Relaxed structures: P42/mnm GeO2(100) on P-3m1 TiS2(0001)

4 cells of GeO2(100) on 5 of TiS2(0001), with [001] along [1-100]; the film is strained by +2.8% and −3.0% in the plane and +0.2% along its normal. The learned potential PET-MAD placed the film on the substrate, for up to three pairs of terminations. DFT then relaxed up to 6 Å on each side of the interface, with the rest of the substrate held and the rest of the film rigid, and the same atoms of each slab alone.

The strained slab of P42/mnm GeO2(100) alone (32 Ge and 64 O atoms), relaxed in r2SCAN+rVV10:
96
Lattice="0 5.9101 0 -8.5304 -2.955 0 0 0 30.72" pbc="T T F"
O -7.78 -2.4 6.675
O -7.78 0.555 6.675
O -3.515 0.553 6.673
O -3.516 3.508 6.675
Ge -7.256 -0.922 7.63
Ge -2.992 -0.924 7.629
Ge -7.256 2.033 7.63
Ge -2.992 2.031 7.629
O -6.183 0.56 8.406
O -1.919 0.558 8.405
O -6.183 3.515 8.406
O -1.918 3.513 8.405
O -8.392 -0.92 9.05
O -4.126 -0.919 9.05
O -8.392 2.035 9.05
O -4.126 2.036 9.05
Ge -5.037 0.558 9.851
Ge -0.773 0.557 9.851
Ge -5.037 3.513 9.851
Ge -0.772 3.512 9.851
O -5.89 -0.918 10.682
O -5.891 2.037 10.682
O -1.626 2.036 10.682
O -1.626 4.991 10.682
O -8.025 -2.397 11.218
O -8.024 0.558 11.218
O -3.759 0.558 11.219
O -3.759 3.514 11.219
Ge -7.172 -0.92 12.053
Ge -2.907 -0.92 12.053
Ge -7.172 2.035 12.053
Ge -2.907 2.035 12.053
O -6.332 0.561 12.906
O -2.067 0.561 12.906
O -6.332 3.516 12.906
O -2.067 3.516 12.906
O -8.465 -0.916 13.408
O -4.2 -0.916 13.408
O -8.465 2.039 13.408
O -4.2 2.039 13.408
Ge -5.039 0.556 14.259
Ge -0.774 0.557 14.259
Ge -5.039 3.512 14.259
Ge -0.774 3.511 14.259
O -5.879 -0.923 15.11
O -5.879 2.032 15.11
O -1.614 2.032 15.11
O -1.614 4.987 15.11
O -8.012 -2.4 15.614
O -8.012 0.555 15.614
O -3.747 0.555 15.614
O -3.747 3.51 15.614
Ge -7.172 -0.92 16.464
Ge -2.907 -0.92 16.464
Ge -7.172 2.035 16.464
Ge -2.907 2.035 16.464
O -6.332 0.561 17.316
O -2.067 0.561 17.316
O -6.332 3.516 17.316
O -2.067 3.516 17.316
O -8.465 -0.916 17.818
O -4.2 -0.916 17.818
O -8.465 2.039 17.818
O -4.2 2.039 17.818
Ge -5.039 0.556 18.669
Ge -0.774 0.557 18.669
Ge -5.039 3.512 18.669
Ge -0.774 3.511 18.669
O -5.893 -0.92 19.503
O -5.893 2.035 19.503
O -1.628 2.035 19.503
O -1.628 4.99 19.503
O -8.025 -2.397 20.042
O -8.025 0.558 20.042
O -3.76 0.558 20.042
O -3.76 3.513 20.042
Ge -7.169 -0.921 20.871
Ge -2.904 -0.921 20.871
Ge -7.169 2.034 20.871
Ge -2.904 2.034 20.871
O -6.258 0.557 21.672
O -1.993 0.557 21.672
O -6.258 3.512 21.672
O -1.993 3.512 21.672
O -8.316 -0.92 22.315
O -4.05 -0.92 22.315
O -8.316 2.035 22.315
O -4.05 2.035 22.315
Ge -5.123 0.552 23.091
Ge -0.858 0.552 23.091
Ge -5.123 3.508 23.091
Ge -0.858 3.507 23.091
O -5.646 -0.925 24.047
O -5.646 2.03 24.047
O -1.381 2.03 24.047
O -1.381 4.985 24.047
